Relaxed point defects in Zn2MgS3 (Cc)

Each is one defect in a periodic cell, named by the atoms that it adds and removes. Nearby atoms may have rearranged, and its site needn't be the most stable one. Unless it was free, the lattice is the bulk crystal's, which may come from another functional.

One interstitial Zn atom (Mg16S48Zn33, charge +2), loosely relaxed in r2SCAN+rVV10:
97
Lattice="4.4394 0 -12.5968 -13.3708 0 -0.0178 -6.6854 11.6048 -0.0089" pbc="T T T"
Zn -2.238 0.927 -12.601
Zn -8.929 0.988 -12.608
Zn -5.599 2.906 -12.606
Mg -5.601 10.631 -12.602
S -6.736 1.027 -11.854
S -10.004 6.823 -11.863
S -0.043 1.043 -11.845
S -3.416 2.767 -11.768
S -10.077 2.852 -11.787
S -6.612 4.829 -11.772
S 0.021 4.873 -11.779
S -3.296 6.818 -11.824
S -13.395 8.642 -11.807
S -6.7 8.63 -11.776
S -9.954 10.615 -11.777
S -3.312 10.682 -11.765
Zn -1.108 6.76 -10.989
Mg -6.687 1.023 -9.44
Mg -0.001 0.972 -9.428
Zn -3.36 2.845 -9.436
Zn -10.027 2.858 -9.446
Zn -6.708 4.834 -9.436
Mg -10.017 6.793 -9.446
Zn -6.714 8.677 -9.435
Zn -10.009 10.66 -9.444
Zn -3.354 10.668 -9.431
Zn 0.061 4.718 -9.318
Mg -3.515 6.792 -9.322
Zn -13.301 8.808 -9.326
S -4.509 4.722 -8.69
S -11.132 4.774 -8.706
S -1.083 6.772 -8.66
S -14.522 10.62 -8.709
S -7.822 10.574 -8.708
S -4.407 0.944 -8.624
S 2.281 0.968 -8.613
S -1.172 2.939 -8.617
S -7.851 2.982 -8.633
S -7.739 6.758 -8.63
S -11.135 8.778 -8.623
S -4.526 8.829 -8.619
Zn -11.126 0.96 -6.294
Zn -4.445 0.95 -6.289
Zn -7.807 2.942 -6.292
Zn -1.099 2.907 -6.272
Mg -11.14 4.793 -6.284
Mg -4.49 4.784 -6.273
Zn -7.784 6.765 -6.291
Zn -11.132 8.746 -6.277
Zn -4.476 8.757 -6.279
Mg -14.482 10.643 -6.286
Mg -7.811 10.61 -6.289
Zn -14.494 6.765 -6.11
S -8.931 1.045 -5.561
S -2.246 1.03 -5.555
S -12.266 6.83 -5.585
S -5.576 6.837 -5.578
S -12.288 2.817 -5.493
S -5.617 2.799 -5.487
S -2.184 4.822 -5.485
S -8.857 4.856 -5.486
S -8.947 8.62 -5.484
S -15.643 8.657 -5.501
S -12.196 10.646 -5.485
S -5.521 10.661 -5.477
Mg -8.911 0.999 -3.153
Zn -5.575 2.841 -3.159
Zn -12.251 2.865 -3.157
Zn -8.92 4.822 -3.162
Mg -12.231 6.794 -3.156
Mg -5.575 6.793 -3.171
Zn -15.569 8.705 -3.159
Zn -8.929 8.689 -3.157
Zn -12.234 10.643 -3.154
Zn -5.557 10.681 -3.154
Mg -2.229 0.994 -3.147
Zn -2.19 4.83 -3.146
S -6.698 4.765 -2.468
S -13.368 4.777 -2.431
S -3.27 6.766 -2.389
S -13.383 8.772 -2.35
S -6.714 8.787 -2.387
S -16.727 10.58 -2.424
S -10.038 10.584 -2.411
S -6.623 0.944 -2.327
S 0.056 0.967 -2.317
S -10.064 2.972 -2.336
S -3.38 2.989 -2.345
S -9.936 6.756 -2.321
Zn -3.283 2.834 -0.053
Mg -6.751 4.666 -0.099
Zn -16.542 6.768 -0.136
Zn -6.735 8.869 -0.11
Mg -13.332 4.8 -0.021
Zn -10.103 6.747 -0.025
Zn -13.326 8.726 -0.02
Mg -16.65 10.698 -0.033
